Relaxed structures from a DFT study of a single Cu adatom on W(110) with Mn in a quarter of its top layer

They can include metastable forms and reference structures, such as a clean host or a free molecule. Learned potentials proposed many of the starting structures, and made any amorphous part.

A clean slab (Mn4W60, net moment 10.2 μB), relaxed in r2SCAN+rVV10 with the first 32 atoms held:
64
Lattice="10.9521 0 0 -3.6507 10.3257 0 0 0 22.2" pbc="T T F"
W 0 0 2
W 2.738 0 2
W 5.476 0 2
W 8.214 0 2
W -0.913 2.581 2
W 1.825 2.581 2
W 4.563 2.581 2
W 7.301 2.581 2
W -1.825 5.163 2
W 0.913 5.163 2
W 3.651 5.163 2
W 6.389 5.163 2
W -2.738 7.744 2
W 0 7.744 2
W 2.738 7.744 2
W 5.476 7.744 2
W 0.913 1.291 4.236
W 3.651 1.291 4.236
W 6.389 1.291 4.236
W 9.127 1.291 4.236
W 0 3.872 4.236
W 2.738 3.872 4.236
W 5.476 3.872 4.236
W 8.214 3.872 4.236
W -0.913 6.454 4.236
W 1.825 6.454 4.236
W 4.563 6.454 4.236
W 7.301 6.454 4.236
W -1.825 9.035 4.236
W 0.913 9.035 4.236
W 3.651 9.035 4.236
W 6.389 9.035 4.236
W 2.707 0.022 6.493
W 8.183 0.022 6.493
W -0.882 2.56 6.493
W 1.832 2.591 6.459
W 4.594 2.56 6.493
W 7.308 2.591 6.459
W 0.882 5.184 6.493
W 3.644 5.153 6.459
W 6.358 5.184 6.493
W 9.12 5.153 6.459
W -2.707 7.723 6.493
W 2.769 7.723 6.493
W 0.007 7.754 6.459
W 5.483 7.754 6.459
W 1.819 10.316 6.459
W 7.295 10.316 6.459
W 3.651 1.291 8.603
W 9.127 1.291 8.603
W 0 3.872 8.603
W 2.738 3.872 8.596
W 5.476 3.872 8.603
W 8.214 3.872 8.596
W 1.825 6.454 8.603
W 7.301 6.454 8.603
W -1.825 9.035 8.603
W 0.913 9.035 8.596
W 3.651 9.035 8.603
W 6.389 9.035 8.596
Mn 0.913 1.291 8.681
Mn 6.389 1.291 8.681
Mn -0.913 6.454 8.681
Mn 4.563 6.454 8.681

A clean slab (Mn4W60, net moment 7.6 μB), relaxed in PBEsol with the first 32 atoms held:
64
Lattice="10.9275 0 0 -3.6425 10.3025 0 0 0 22.1501" pbc="T T F"
W 0 0 1.995
W 2.732 0 1.995
W 5.464 0 1.995
W 8.196 0 1.995
W -0.911 2.576 1.995
W 1.821 2.576 1.995
W 4.553 2.576 1.995
W 7.285 2.576 1.995
W -1.821 5.151 1.995
W 0.911 5.151 1.995
W 3.642 5.151 1.995
W 6.374 5.151 1.995
W -2.732 7.727 1.995
W 0 7.727 1.995
W 2.732 7.727 1.995
W 5.464 7.727 1.995
W 0.911 1.288 4.226
W 3.643 1.288 4.226
W 6.374 1.288 4.226
W 9.106 1.288 4.226
W 0 3.863 4.226
W 2.732 3.863 4.226
W 5.464 3.863 4.226
W 8.196 3.863 4.226
W -0.911 6.439 4.226
W 1.821 6.439 4.226
W 4.553 6.439 4.226
W 7.285 6.439 4.226
W -1.821 9.015 4.226
W 0.911 9.015 4.226
W 3.643 9.015 4.226
W 6.374 9.015 4.226
W 2.715 0.012 6.467
W 8.179 0.012 6.467
W -0.894 2.564 6.467
W 1.826 2.582 6.454
W 4.569 2.564 6.467
W 7.289 2.582 6.454
W 3.638 5.145 6.454
W 9.102 5.145 6.454
W 0.894 5.163 6.467
W 6.358 5.163 6.467
W -2.716 7.715 6.467
W 0.004 7.733 6.454
W 2.748 7.715 6.467
W 5.468 7.733 6.454
W 1.817 10.296 6.454
W 7.281 10.296 6.454
Mn 0.911 1.288 8.494
Mn 6.374 1.288 8.494
Mn -0.911 6.439 8.494
Mn 4.553 6.439 8.494
W 3.643 1.288 8.583
W 9.106 1.288 8.583
W 0 3.863 8.583
W 2.732 3.863 8.578
W 5.464 3.863 8.583
W 8.196 3.863 8.578
W 1.821 6.439 8.583
W 7.285 6.439 8.583
W -1.821 9.015 8.583
W 0.911 9.015 8.578
W 3.643 9.015 8.583
W 6.374 9.015 8.578

A clean slab (Mn4W60, net moment 9.4 μB), relaxed in RPBE with the first 32 atoms held:
64
Lattice="11.0765 0 0 -3.6922 10.443 0 0 0 22.4522" pbc="T T F"
W 0 0 2.023
W 2.769 0 2.023
W 5.538 0 2.023
W 8.307 0 2.023
W -0.923 2.611 2.023
W 1.846 2.611 2.023
W 4.615 2.611 2.023
W 7.384 2.611 2.023
W -1.846 5.222 2.023
W 0.923 5.222 2.023
W 3.692 5.222 2.023
W 6.461 5.222 2.023
W -2.769 7.832 2.023
W 0 7.832 2.023
W 2.769 7.832 2.023
W 5.538 7.832 2.023
W 0.923 1.305 4.284
W 3.692 1.305 4.284
W 6.461 1.305 4.284
W 9.23 1.305 4.284
W 0 3.916 4.284
W 2.769 3.916 4.284
W 5.538 3.916 4.284
W 8.307 3.916 4.284
W -0.923 6.527 4.284
W 1.846 6.527 4.284
W 4.615 6.527 4.284
W 7.384 6.527 4.284
W -1.846 9.138 4.284
W 0.923 9.138 4.284
W 3.692 9.138 4.284
W 6.461 9.138 4.284
W 1.853 2.62 6.537
W 7.391 2.62 6.537
W 3.686 5.212 6.537
W 9.224 5.212 6.537
W 0.006 7.841 6.537
W 5.545 7.841 6.537
W 1.84 10.434 6.537
W 7.378 10.434 6.537
W 2.743 0.018 6.563
W 8.281 0.018 6.563
W -0.897 2.592 6.563
W 4.641 2.592 6.563
W 0.897 5.24 6.563
W 6.435 5.24 6.563
W -2.743 7.814 6.563
W 2.795 7.814 6.563
Mn 0.923 1.305 8.71
W 3.692 1.305 8.696
Mn 6.461 1.305 8.71
W 9.23 1.305 8.696
W 0 3.916 8.696
W 2.769 3.916 8.693
W 5.538 3.916 8.696
W 8.307 3.916 8.693
Mn -0.923 6.527 8.71
W 1.846 6.527 8.696
Mn 4.615 6.527 8.71
W 7.384 6.527 8.696
W -1.846 9.138 8.696
W 0.923 9.138 8.693
W 3.692 9.138 8.696
W 6.461 9.138 8.693
